Relaxed crystal structures

Ba3Mg2In3 (Cmcm), relaxed in r2SCAN:
{"group": "Cmcm", "cell": {"a": 5.329, "b": 12.215, "c": 17.378}, "sites": [["Ba", "8f", 0, 0.3973, 0.1089], ["Ba", "4c", 0, 0.1004, 0.25], ["Mg", "8f", 0, 0.7037, 0.0904], ["In", "8f", 0, 0.1076, 0.0382], ["In", "4c", 0, 0.7998, 0.25]]}

La3Cu2In3 (P-62m), relaxed in r2SCAN:
{"group": "P-62m", "cell": {"a": 7.703, "c": 4.083}, "sites": [["La", "3f", 0.4085, 0, 0], ["Cu", "2d", "1/3", "2/3", 0.5], ["In", "3g", 0.763, 0, 0.5]]}

Na2In3Bi3 (P3m1), relaxed in PBEsol:
{"group": "P3m1", "cell": {"a": 4.732, "c": 13.222}, "sites": [["Bi", "1a", 0, 0, 0], ["In", "1b", "1/3", "2/3", 0.0901], ["Na", "1c", "2/3", "1/3", 0.2011], ["In", "1b", "1/3", "2/3", 0.3171], ["Bi", "1a", 0, 0, 0.3986], ["In", "1a", 0, 0, 0.6235], ["Bi", "1b", "1/3", "2/3", 0.7057], ["Na", "1c", "2/3", "1/3", 0.8492]]}

Na2In3Bi3 (P3m1), relaxed in r2SCAN:
{"group": "P3m1", "cell": {"a": 4.735, "c": 13.511}, "sites": [["Bi", "1a", 0, 0, 0], ["In", "1b", "1/3", "2/3", 0.0893], ["Na", "1c", "2/3", "1/3", 0.1981], ["In", "1b", "1/3", "2/3", 0.3124], ["Bi", "1a", 0, 0, 0.3944], ["In", "1a", 0, 0, 0.6153], ["Bi", "1b", "1/3", "2/3", 0.697], ["Na", "1c", "2/3", "1/3", 0.844]]}

Li2In3Bi3 (R3m), relaxed in r2SCAN:
{"group": "R3m", "cell": {"a": 4.729, "c": 39.592}, "sites": [["Bi", "3a", 0, 0, 0], ["In", "3a", 0, 0, 0.6993], ["In", "3a", 0, 0, 0.7705], ["Bi", "3a", 0, 0, 0.4627], ["In", "3a", 0, 0, 0.5356], ["Bi", "3a", 0, 0, 0.2337], ["Li", "3a", 0, 0, 0.9273], ["Li", "3a", 0, 0, 0.3083]]}

Li3In3Bi2 (R-3m), relaxed in r2SCAN:
{"group": "R-3m", "cell": {"a": 4.763, "c": 66.914}, "sites": [["In", "6c", 0, 0, 0.021], ["Bi", "6c", 0, 0, 0.7063], ["Li", "6c", 0, 0, 0.3883], ["Li", "6c", 0, 0, 0.75], ["Bi", "6c", 0, 0, 0.4321], ["In", "6c", 0, 0, 0.1185], ["In", "6c", 0, 0, 0.1618], ["Li", "6c", 0, 0, 0.4772]]}

La3Ru2In3 (C2/m), relaxed in r2SCAN:
{"group": "C2/m", "cell": {"a": 16.566, "b": 4.955, "c": 5.069, "beta": 97.17}, "sites": [["La", "2a", 0, 0, 0], ["La", "4i", 0.168, 0, 0.5626], ["Ru", "4i", 0.2067, 0, 0.0919], ["In", "2d", 0, 0.5, 0.5], ["In", "4i", 0.364, 0, 0.9572]]}
